Relaxed crystal structures

CdAlAsSe (R3m), relaxed in HSE06:
{"group": "R3m", "cell": {"a": 4.129, "c": 20.71}, "sites": [["Cd", "3a", 0, 0, 0], ["Al", "3a", 0, 0, 0.4941], ["As", "3a", 0, 0, 0.1259], ["Se", "3a", 0, 0, 0.6112]]}

HgInAsSe (R3m), relaxed in HSE06:
{"group": "R3m", "cell": {"a": 4.338, "c": 21.327}, "sites": [["Hg", "3a", 0, 0, 0], ["In", "3a", 0, 0, 0.4932], ["As", "3a", 0, 0, 0.1213], ["Se", "3a", 0, 0, 0.6166]]}
